Relaxed structures from a DFT study of these cases:
- an O vacancy near the interface of amorphous HfO2 on amorphous InGa3Zn2O8
- an O vacancy with added H near the interface of amorphous HfO2 on amorphous InGa3Zn2O8

They can include metastable forms and reference structures, such as a clean host or a free molecule. Learned potentials proposed many of the starting structures, and made any amorphous part.

A periodic cell (Ga30HHf40In10O159Zn20, charge +1), relaxed in r2SCAN:
260
Lattice="11 0 0 0 11 0 0 0 25.96" pbc="T T T"
O 6.312 8.393 0.019
Ga 0.874 4.865 0.195
O 0.634 1.338 0.348
Ga 1.837 9.357 0.54
O 4.528 5.752 0.729
O 4.301 10.979 0.665
O 0.582 8.032 0.804
O 10.285 5.843 0.946
O 3.47 8.457 0.922
Zn 4.783 1.885 0.979
In 9.75 2.43 1.079
O 7.704 9.959 1.348
Zn 7.296 0.852 1.738
O 1.849 5.507 1.689
O 7.202 5.868 1.71
Zn 7.1 7.97 1.803
In 9.795 9.818 1.841
O 1.045 10.362 1.916
Ga 1.414 1.29 2.103
O 6.237 2.603 2.139
Zn 5.743 4.562 2.065
Ga 4.527 9.758 2.098
O 3.171 2.015 2.164
Ga 0.526 6.774 2.274
O 9.064 7.776 2.338
O 0.614 3.03 2.374
O 9.362 0.86 2.477
O 8.918 3.714 2.538
Ga 8.916 5.595 2.527
In 3.489 6.752 2.472
Zn 2.646 3.83 2.684
O 5.259 8.055 2.87
O 5.792 0.036 3.002
O 1.722 7.847 3.18
O 4.279 4.857 3.36
O 3.358 10.15 3.469
Zn 7.586 2.859 3.607
O 10.608 5.784 3.561
Zn 4.071 0.997 3.681
Ga 1.514 9.665 3.713
Ga 0.198 4.057 3.89
O 1.2 0.737 4.046
O 10.346 9.62 3.992
O 8.186 6.017 4.299
In 10.121 0.776 4.509
In 9.11 7.907 4.493
Ga 6.782 10.612 4.474
O 1.934 4.261 4.565
Ga 5.526 7.814 4.713
O 7.15 8.845 4.69
O 3.52 6.844 4.849
O 8.07 0.911 4.958
O 10.277 2.923 5.013
O 6.664 3.5 5.109
Ga 3.532 4.987 5.15
O 3.715 1.922 5.268
Ga 7.26 5.132 5.58
O 1.674 9.353 5.589
O 5.927 6.373 5.748
O 5.921 0.2 5.994
In 1.953 1.131 6.008
Ga 2.814 8.029 6.039
Zn 5.149 2.778 6.152
O 4.634 8.621 6.333
O 9.773 7.861 6.461
O 10.875 0.296 6.58
Zn 0.045 9.29 6.67
Ga 7.535 1.044 6.788
Ga 10.514 3.324 6.784
O 4.166 4.429 6.822
O 10.521 5.107 7.138
Ga 4.813 10.295 7.108
O 1.156 2.625 7.279
O 7.926 5.135 7.332
O 3.123 10.969 7.425
Zn 5.711 7.168 7.454
O 9.173 2.24 7.568
O 6.375 2.257 7.597
Ga 9.126 6.57 7.619
O 2.111 7.437 7.635
O 8.391 10.691 7.815
Zn 0.956 5.894 7.978
Ga 9.995 0.568 8.267
O 7.449 7.571 8.269
O 5.858 10.264 8.607
In 7.834 3.511 8.72
Ga 4.255 4.584 8.708
O 0.453 9.76 8.653
Ga 7.529 9.339 8.886
Ga 2.269 10.226 8.892
Zn 1.901 2.475 8.955
O 4.645 6.503 8.956
Zn 5.585 1.294 9.145
O 10.3 6.838 9.146
O 3.874 2.841 9.286
O 2.368 5.348 9.26
Ga 2.878 7.299 9.375
O 3.55 9.056 9.546
O 6.157 4.435 9.778
O 2.026 0.664 9.961
O 7.293 1.844 9.984
Ga 10.806 8.612 10
O 10.014 0.993 10.111
O 9.025 9.218 10.116
O 9.216 4.037 10.294
In 6.42 6.497 10.301
Ga 9.725 5.782 10.618
O 1.426 7.755 10.6
O 6.507 8.738 10.578
Ga 4.895 9.719 10.746
O 4.921 0.544 10.791
O 1.406 2.999 10.765
Ga 1.98 4.747 11.036
Ga 8.402 0.944 11.113
Zn 0.612 0.389 11.232
In 3.397 1.882 11.217
O 8.303 6.737 11.186
Zn 6.551 3.16 11.365
O 0.234 5.273 11.594
Ga 8.094 8.678 11.708
O 0.132 9.57 11.847
In 10.438 3.137 11.89
O 5.262 6.368 12.008
O 8.191 10.582 12.335
O 4.834 3.12 12.36
Ga 3.83 5.303 12.386
O 7.765 2.106 12.533
Ga 1.145 8.098 12.55
O 4.49 9.19 12.452
O 2.707 0.817 12.839
O 10.876 1.319 12.829
O 2.213 6.557 13.001
H 5.035 2.512 13.108
Zn 5.731 7.837 13.23
O 10.609 7.323 13.33
O 7.627 8.163 13.397
Zn 10.091 10.433 13.377
O 1.3 3.569 13.484
O 9.681 4.207 13.573
Zn 3.432 10.162 13.646
Hf 0.328 5.429 13.8
Hf 7.352 0.842 14.152
Hf 1.607 1.76 14.224
O 2.026 8.74 14.204
O 4.105 5.294 14.258
Zn 8.989 7.469 14.568
O 5.62 1.979 14.75
Hf 3.112 7.048 14.829
O 6.89 4.673 14.91
O 8.757 10.658 14.928
O 0.319 10.767 14.936
O 4.931 7.92 15.008
Hf 5.079 3.88 15.241
O 5.986 10.574 15.206
O 8.479 2.152 15.289
Hf 8.691 4.189 15.413
O 1.618 5.705 15.378
O 2.95 10.92 15.422
O 3.161 2.702 15.529
O 9.977 5.871 15.461
O 0.591 1.986 15.956
Hf 9.892 0.885 16.127
O 7.914 7.793 16.237
Hf 1.363 9.546 16.191
Hf 4.595 0.756 16.259
Hf 6.159 8.867 16.4
O 2.586 7.83 16.653
O 10.835 8.096 16.666
O 10.928 4.09 17.014
Hf 0.485 6.14 16.986
Hf 1.817 3.049 17.226
O 5.278 4.181 17.154
O 8.276 4.502 17.4
O 4.754 9.939 17.549
O 10.178 10.436 17.534
O 5.986 1.331 17.65
O 5.415 7.362 17.658
Hf 9.078 8.575 17.796
O 3.47 1.906 17.938
O 9.426 1.882 17.895
O 7.42 9.788 17.911
O 2.099 10.189 17.906
O 2.097 4.943 17.996
Hf 6.754 5.792 17.978
Hf 3.573 8.249 18.444
O 0.999 1.86 18.687
Hf 9.934 3.732 18.773
O 10.645 5.876 18.84
O 8.132 6.992 18.795
Hf 5.245 2.913 18.853
O 1.609 7.682 19.081
Hf 6.504 0.12 19.302
Hf 10.116 0.542 19.28
Hf 2.666 0.56 19.373
O 5.998 4.881 19.507
O 10.065 8.509 19.585
O 3.765 6.556 19.678
O 6.933 2.212 19.833
Hf 1.73 5.761 19.886
O 4.67 1.017 20.008
O 8.678 4.613 20.06
O 3.381 9.563 20.065
O 0.776 10.848 20.234
O 8.406 10.903 20.162
O 0.608 4.042 20.253
Hf 9.423 6.519 20.449
O 9.8 2.211 20.472
O 4.155 3.497 20.455
Hf 0.854 8.842 20.597
O 6.182 9.827 20.934
O 2.361 1.698 21.155
Hf 4.675 5.392 21.2
Hf 7.664 3.343 21.35
O 0.346 6.841 21.296
O 8.092 7.727 21.389
Hf 0.551 2.444 21.479
O 2.596 5.61 21.724
Hf 4.39 9.104 21.861
Hf 8.116 9.677 21.854
Hf 4.211 2.074 22.037
O 6.587 4.936 22.007
O 5.3 7.233 22.015
O 10.265 9.524 21.979
O 2.305 8.469 22.108
O 9.076 5.585 22.369
O 4.232 0.012 22.524
O 6.236 2.198 22.512
O 4.215 4.029 22.919
Hf 7.223 6.687 22.943
O 8.7 2.83 23.005
O 0.466 3.546 23.115
Hf 1.639 6.798 23.08
O 0.419 0.989 23.207
O 7.213 8.735 23.522
O 8.677 10.802 23.53
Hf 10.68 10.216 23.785
Hf 9.631 4.435 23.923
O 3.174 1.749 24.032
O 0.334 8.244 23.965
O 4.29 8.957 24.015
Hf 7.113 2.211 24.424
O 3.118 6.396 24.394
O 0.323 5.822 24.509
O 5.812 5.996 24.474
Hf 1.261 2.216 24.636
Hf 3.927 10.892 24.562
O 6.069 0.331 24.689
O 8.547 6.501 24.661
Hf 4.143 4.507 24.817
O 1.924 10.304 24.943
O 8.031 3.924 25.128
Hf 7.5 9.989 25.179
O 5.42 3.019 25.409
Hf 10.212 7.386 25.399
Hf 4.648 7.488 25.357
O 10.683 3.512 25.524
O 2.331 3.852 25.474
O 9.614 9.427 25.535
Zn 7.211 5.512 25.809
O 8.21 1.261 25.899

A periodic cell (Ga30HHf40In10O159Zn20, charge +3), relaxed in r2SCAN:
260
Lattice="11 0 0 0 11 0 0 0 25.96" pbc="T T T"
O 6.327 8.363 0.005
Ga 0.862 4.843 0.228
O 0.622 1.326 0.357
Ga 1.828 9.346 0.547
O 4.515 5.736 0.722
O 4.284 10.982 0.668
O 0.619 7.983 0.774
O 3.47 8.457 0.92
Zn 4.763 1.887 1
O 10.268 5.824 0.95
In 9.72 2.438 1.084
O 7.684 9.954 1.344
Zn 7.27 0.849 1.735
O 1.837 5.51 1.709
O 7.201 5.88 1.707
Zn 7.106 7.973 1.802
In 9.778 9.839 1.839
O 1.019 10.356 1.912
Ga 1.394 1.301 2.109
O 6.221 2.615 2.14
Zn 5.739 4.575 2.082
Ga 4.514 9.767 2.103
O 3.153 2.021 2.18
Ga 0.501 6.781 2.281
O 9.092 7.795 2.326
O 0.596 3.046 2.364
O 9.333 0.869 2.474
Ga 8.904 5.588 2.537
In 3.461 6.777 2.467
O 8.892 3.712 2.551
Zn 2.647 3.841 2.697
O 5.254 8.069 2.852
O 5.768 0.05 3.007
O 1.681 7.866 3.195
O 4.266 4.899 3.365
O 3.334 10.147 3.469
Zn 7.562 2.844 3.618
O 10.588 5.788 3.568
Zn 4.03 0.991 3.697
Ga 1.481 9.687 3.713
Ga 0.196 4.068 3.887
O 1.172 0.761 4.048
O 10.326 9.658 4.004
O 8.167 6.059 4.292
In 10.092 0.806 4.501
In 9.107 7.939 4.48
Ga 6.764 10.636 4.476
O 1.927 4.281 4.576
Ga 5.516 7.847 4.689
O 7.142 8.872 4.689
O 3.502 6.91 4.839
O 8.033 0.971 4.935
O 10.268 2.944 5.015
O 6.632 3.536 5.102
Ga 3.508 5.058 5.139
O 3.681 1.907 5.292
Ga 7.233 5.169 5.56
O 1.662 9.435 5.602
O 5.89 6.401 5.727
O 5.912 0.227 6.003
In 1.901 1.169 6.027
Ga 2.809 8.111 6.016
Zn 5.089 2.85 6.108
O 4.62 8.691 6.324
O 9.786 7.906 6.448
O 10.82 0.338 6.607
Zn 0.032 9.35 6.681
Ga 7.482 1.131 6.758
Ga 10.469 3.377 6.779
O 4.116 4.494 6.815
O 10.539 5.158 7.126
Ga 4.78 10.363 7.113
O 1.081 2.644 7.319
O 7.93 5.17 7.303
Zn 5.701 7.251 7.404
O 3.102 0.041 7.474
O 9.095 2.314 7.548
O 6.304 2.323 7.572
Ga 9.116 6.606 7.567
O 2.124 7.504 7.628
O 8.313 10.782 7.821
Zn 1 5.965 7.877
Ga 9.91 0.679 8.249
O 7.432 7.633 8.218
In 7.726 3.564 8.713
Ga 4.302 4.647 8.684
O 0.484 9.772 8.676
O 5.767 10.318 8.664
Ga 7.489 9.396 8.847
O 4.621 6.648 8.922
Zn 1.891 2.613 8.97
Ga 2.249 10.357 8.955
Zn 5.421 1.453 9.091
O 10.257 6.849 9.122
O 3.827 2.923 9.275
O 2.413 5.458 9.298
Ga 2.905 7.417 9.351
O 6.04 4.545 9.665
O 3.449 9.175 9.743
Ga 10.755 8.594 9.918
O 1.925 0.812 9.992
O 7.171 1.928 10.009
O 9.915 1.078 10.116
O 9.006 9.25 10.052
O 9.169 4.016 10.222
In 6.362 6.584 10.231
Ga 9.564 5.776 10.521
O 6.51 8.796 10.538
O 1.365 7.643 10.589
Ga 4.965 9.9 10.707
O 4.84 0.737 10.777
O 1.433 3.225 10.805
Ga 1.669 5.063 10.929
Ga 8.281 0.982 11.107
O 8.218 6.763 11.143
Zn 0.492 0.361 11.169
In 3.294 2.021 11.295
Zn 6.265 2.966 11.453
O 10.976 5.31 11.609
Ga 8.099 8.707 11.645
In 10.372 3.102 11.822
O 0.051 9.551 11.776
O 5.348 6.482 12.052
O 4.597 3.452 12.284
O 8.164 10.584 12.301
O 2.433 5.789 12.435
Ga 1.112 8.133 12.402
O 4.873 9.543 12.513
O 7.607 2.056 12.574
Ga 4.189 5.213 12.575
O 2.668 0.791 12.84
O 10.809 1.278 12.802
Zn 5.843 8.031 13.223
Zn 10.011 10.387 13.347
O 10.806 7.295 13.383
O 7.779 8.148 13.366
O 1.182 3.453 13.536
O 9.62 4.127 13.566
Zn 3.506 10.184 13.603
Hf 0.3 5.313 13.746
O 2.385 8.448 13.69
H 6.866 5.183 14.062
Hf 7.283 0.776 14.175
Hf 1.484 1.622 14.19
O 4.239 5.335 14.435
Zn 9.109 7.493 14.575
O 6.901 4.561 14.801
O 5.61 1.835 14.9
Hf 3.23 7.086 14.874
O 0.322 10.629 14.873
O 8.726 10.577 14.921
O 5.05 7.893 14.998
O 1.632 5.811 15.237
O 8.484 2.07 15.288
Hf 4.871 3.647 15.289
O 6.012 10.446 15.277
O 9.979 5.807 15.391
O 2.933 10.747 15.421
O 3.06 2.691 15.512
Hf 8.815 4.061 15.48
O 0.598 1.785 16.015
Hf 9.856 0.766 16.133
O 7.985 7.718 16.228
Hf 4.614 0.524 16.354
Hf 1.297 9.569 16.363
Hf 6.244 8.764 16.453
O 2.655 7.934 16.592
O 10.869 7.988 16.667
O 10.822 3.974 16.884
Hf 0.459 6.008 16.909
O 5.305 4.051 17.13
Hf 1.788 2.927 17.234
O 8.21 4.445 17.349
O 10.337 10.334 17.515
O 5.421 7.264 17.646
O 4.801 9.825 17.6
O 5.979 1.226 17.699
Hf 9.123 8.477 17.822
O 3.452 1.829 17.938
O 9.413 1.772 17.895
O 2.02 4.861 17.909
O 7.504 9.733 17.927
Hf 6.744 5.707 18.018
O 2.13 10.212 17.97
Hf 3.595 8.178 18.487
O 0.961 1.837 18.728
Hf 9.974 3.642 18.808
O 10.633 5.801 18.777
O 8.128 6.927 18.798
Hf 5.253 2.828 18.883
O 1.631 7.653 19.066
Hf 10.147 0.474 19.299
Hf 6.548 0.069 19.353
Hf 2.695 0.534 19.461
O 5.983 4.787 19.521
O 3.75 6.445 19.626
O 10.081 8.441 19.595
O 6.947 2.148 19.86
Hf 1.718 5.716 19.864
O 4.68 0.971 20.037
O 8.668 4.53 20
O 3.427 9.505 20.075
O 0.584 4.004 20.24
O 8.446 10.846 20.184
O 0.805 10.789 20.255
Hf 9.424 6.44 20.447
O 9.818 2.149 20.47
O 4.139 3.436 20.463
Hf 0.861 8.786 20.634
O 6.208 9.79 20.963
O 2.352 1.679 21.187
Hf 4.653 5.328 21.219
O 0.348 6.773 21.267
Hf 7.664 3.313 21.381
O 8.128 7.667 21.395
Hf 0.541 2.406 21.525
O 2.578 5.564 21.699
Hf 4.409 9.07 21.896
Hf 8.148 9.62 21.879
O 6.569 4.894 22.007
O 5.293 7.188 21.988
O 10.296 9.482 21.986
Hf 4.212 2.052 22.084
O 2.313 8.409 22.106
O 9.055 5.477 22.317
O 6.232 2.179 22.52
O 4.221 10.987 22.533
O 4.203 4.012 22.93
Hf 7.214 6.643 22.937
O 8.699 2.793 23.026
O 0.472 3.539 23.124
Hf 1.637 6.738 23.095
O 0.415 0.976 23.213
O 7.213 8.69 23.516
O 8.701 10.749 23.535
Hf 10.709 10.182 23.806
Hf 9.62 4.418 23.946
O 3.172 1.73 24.045
O 0.337 8.2 23.957
O 4.287 8.933 24.025
Hf 7.102 2.188 24.445
O 3.128 6.372 24.379
O 0.321 5.79 24.519
O 5.818 5.973 24.474
O 8.573 6.435 24.616
Hf 3.918 10.869 24.576
O 6.065 0.298 24.682
Hf 1.256 2.204 24.657
Hf 4.137 4.488 24.843
O 1.9 10.284 24.936
O 8.029 3.893 25.156
Hf 7.501 9.968 25.178
O 5.41 2.994 25.412
Hf 10.213 7.362 25.406
Hf 4.655 7.466 25.371
O 10.678 3.492 25.529
O 2.324 3.835 25.495
O 9.625 9.4 25.545
Zn 7.218 5.498 25.812
O 8.2 1.23 25.898

A periodic cell (Ga30HHf40In10O159Zn20, charge +3), relaxed in r2SCAN:
260
Lattice="11 0 0 0 11 0 0 0 25.96" pbc="T T T"
O 6.309 8.409 0.013
Ga 0.863 4.869 0.211
O 0.618 1.336 0.343
Ga 1.823 9.361 0.536
O 4.511 5.754 0.733
O 4.269 10.987 0.667
O 0.584 8.025 0.799
O 3.455 8.462 0.924
Zn 4.768 1.889 0.984
O 10.271 5.842 0.951
In 9.732 2.439 1.067
O 7.697 9.968 1.346
Zn 7.277 0.857 1.72
O 1.83 5.515 1.707
O 7.189 5.871 1.707
Zn 7.098 7.974 1.787
In 9.787 9.83 1.829
O 1.029 10.367 1.912
Ga 1.398 1.295 2.094
O 6.229 2.607 2.132
Zn 5.732 4.568 2.077
Ga 4.503 9.759 2.092
O 3.155 2.017 2.169
Ga 0.501 6.785 2.281
O 9.069 7.79 2.319
O 0.604 3.037 2.361
O 9.35 0.869 2.462
O 8.917 3.715 2.545
Ga 8.905 5.594 2.511
In 3.461 6.763 2.466
Zn 2.627 3.832 2.685
O 5.244 8.057 2.853
O 5.764 0.04 2.978
O 1.689 7.86 3.194
O 4.254 4.863 3.361
O 3.342 10.138 3.478
Zn 7.579 2.841 3.593
O 10.586 5.793 3.57
Zn 4.038 0.988 3.674
Ga 1.493 9.677 3.709
Ga 0.175 4.062 3.87
O 1.177 0.74 4.046
O 10.326 9.633 4.002
O 8.162 6.04 4.274
Ga 6.763 10.603 4.432
In 10.095 0.787 4.482
In 9.1 7.915 4.469
O 1.903 4.254 4.582
Ga 5.51 7.825 4.684
O 7.136 8.844 4.684
O 3.48 6.858 4.835
O 8.033 0.926 4.916
O 10.264 2.925 5.002
O 6.636 3.51 5.077
Ga 3.494 5.011 5.133
O 3.68 1.889 5.277
Ga 7.22 5.149 5.524
O 1.656 9.385 5.602
O 5.877 6.372 5.714
O 5.893 0.177 5.959
In 1.915 1.126 6.011
Ga 2.785 8.046 6.016
Zn 5.098 2.819 6.079
O 4.601 8.629 6.321
O 9.764 7.852 6.448
O 10.828 0.301 6.578
Zn 0.005 9.306 6.638
Ga 7.465 1.049 6.726
Ga 10.499 3.32 6.764
O 4.121 4.452 6.814
Ga 4.767 10.311 7.073
O 10.506 5.086 7.192
O 1.112 2.602 7.315
O 7.898 5.147 7.277
Zn 5.658 7.183 7.406
O 6.308 2.267 7.526
O 9.121 2.264 7.528
O 3.091 10.982 7.455
Ga 9.099 6.561 7.577
O 2.117 7.424 7.635
O 8.316 10.717 7.783
Zn 0.984 5.9 7.892
Ga 9.917 0.611 8.211
O 7.401 7.572 8.232
In 7.734 3.51 8.603
O 0.44 9.712 8.64
O 5.768 10.266 8.609
Ga 4.276 4.58 8.683
Ga 7.463 9.349 8.823
O 4.608 6.539 8.941
Ga 2.226 10.234 8.903
Zn 1.911 2.511 8.966
Zn 5.448 1.355 9.076
O 10.215 6.809 9.148
O 3.882 2.834 9.258
O 2.369 5.371 9.322
Ga 2.865 7.31 9.38
O 6.075 4.476 9.705
O 3.452 9.069 9.678
O 7.181 1.846 9.91
Ga 10.712 8.571 9.919
O 1.944 0.672 9.969
O 9.911 1.024 10.066
O 8.966 9.266 10.061
In 6.392 6.546 10.215
O 8.909 4.032 10.332
O 6.487 8.741 10.523
Ga 9.564 5.745 10.574
O 1.317 7.646 10.591
Ga 4.915 9.772 10.717
O 4.894 0.601 10.777
O 1.571 3.039 10.829
Ga 8.255 0.859 10.977
Ga 1.667 4.843 10.96
Zn 0.476 0.398 11.155
In 3.334 1.848 11.22
O 8.233 6.777 11.167
Zn 6.631 3.237 11.266
O 10.951 5.079 11.598
Ga 8.065 8.7 11.657
O 0.012 9.566 11.798
In 9.965 3.019 11.979
O 5.419 6.352 12.053
O 4.801 3.343 12.287
O 2.494 5.688 12.347
O 8.038 10.605 12.285
O 7.869 2.158 12.428
Ga 1.059 8.117 12.402
O 4.75 9.324 12.483
Ga 4.22 5.178 12.641
O 10.845 1.293 12.805
O 2.788 0.802 12.902
H 4.984 2.775 13.083
Zn 5.851 7.905 13.244
O 10.748 7.191 13.274
O 7.763 8.188 13.385
Zn 10.047 10.398 13.367
O 1.252 3.469 13.649
Zn 3.516 10.113 13.633
O 9.586 4.146 13.67
O 2.308 8.404 13.718
Hf 0.274 5.263 13.781
Hf 7.318 0.816 14.111
Hf 1.542 1.63 14.212
O 4.166 5.298 14.479
O 5.607 1.985 14.644
Zn 9.024 7.403 14.573
Hf 3.206 7.107 14.923
O 8.747 10.639 14.873
O 0.346 10.668 14.883
O 6.87 4.613 15.019
O 5.029 7.934 15.009
O 1.598 5.857 15.236
O 6.004 10.592 15.239
O 8.449 2.106 15.269
Hf 5.089 3.803 15.407
O 9.944 5.831 15.44
O 2.953 10.69 15.438
Hf 8.669 4.132 15.539
O 3.212 2.551 15.601
O 0.626 1.827 16.018
Hf 9.868 0.841 16.118
O 7.952 7.795 16.231
Hf 4.55 0.703 16.272
Hf 6.217 8.875 16.446
Hf 1.278 9.594 16.391
O 2.653 7.958 16.625
O 10.864 8.018 16.683
O 10.874 4.011 16.944
Hf 0.456 6.032 16.939
Hf 1.811 2.966 17.251
O 5.267 4.192 17.284
O 8.258 4.471 17.491
O 10.333 10.383 17.483
O 5.942 1.341 17.622
O 4.803 9.938 17.609
O 5.447 7.362 17.676
Hf 9.117 8.526 17.808
O 9.415 1.811 17.877
O 2.06 4.919 17.91
O 7.506 9.812 17.887
O 3.446 1.889 18.012
O 2.11 10.24 17.994
Hf 6.744 5.765 18.068
Hf 3.615 8.239 18.501
O 0.965 1.867 18.727
Hf 9.965 3.689 18.814
O 10.653 5.851 18.81
O 8.151 6.981 18.807
Hf 5.241 2.881 18.925
O 1.654 7.693 19.083
Hf 6.518 0.109 19.299
Hf 10.14 0.504 19.285
Hf 2.696 0.571 19.471
O 6.052 4.834 19.61
O 3.785 6.499 19.646
O 10.099 8.512 19.582
O 6.951 2.178 19.831
Hf 1.745 5.755 19.87
O 4.692 1.013 20.043
O 8.731 4.588 20.1
O 3.418 9.555 20.091
O 0.623 4.036 20.244
O 8.425 10.883 20.151
O 0.793 10.846 20.274
O 9.823 2.176 20.448
O 4.142 3.493 20.495
Hf 9.445 6.511 20.473
Hf 0.877 8.837 20.627
O 6.196 9.832 20.923
O 2.362 1.712 21.196
Hf 4.674 5.383 21.257
O 0.37 6.829 21.272
Hf 7.632 3.355 21.359
O 8.105 7.726 21.384
Hf 0.542 2.435 21.503
O 2.596 5.617 21.713
Hf 4.416 9.111 21.897
Hf 8.133 9.677 21.856
O 5.304 7.235 22.009
O 10.279 9.516 21.981
Hf 4.208 2.09 22.1
O 6.592 4.937 22.071
O 2.321 8.461 22.118
O 9.097 5.621 22.383
O 4.235 0.022 22.54
O 6.229 2.204 22.517
O 4.209 4.047 22.949
O 8.697 2.852 22.988
Hf 7.235 6.702 22.959
O 0.465 3.562 23.116
Hf 1.641 6.789 23.096
O 0.415 1.002 23.208
O 7.202 8.75 23.51
O 8.688 10.802 23.526
Hf 10.693 10.217 23.794
Hf 9.631 4.444 23.928
O 3.171 1.758 24.049
O 0.332 8.237 23.959
O 4.287 8.962 24.028
Hf 7.106 2.22 24.433
O 3.119 6.401 24.395
O 0.322 5.823 24.52
O 5.81 6.01 24.486
Hf 1.252 2.228 24.646
Hf 3.913 10.894 24.578
O 6.06 0.34 24.699
O 8.54 6.504 24.671
Hf 4.136 4.518 24.858
O 1.902 10.304 24.933
O 8.041 3.917 25.142
Hf 7.5 10.004 25.176
O 5.419 3.025 25.416
Hf 10.208 7.39 25.402
Hf 4.649 7.495 25.368
O 10.681 3.516 25.523
O 2.324 3.856 25.495
O 9.618 9.433 25.533
Zn 7.206 5.504 25.81
O 8.207 1.255 25.887
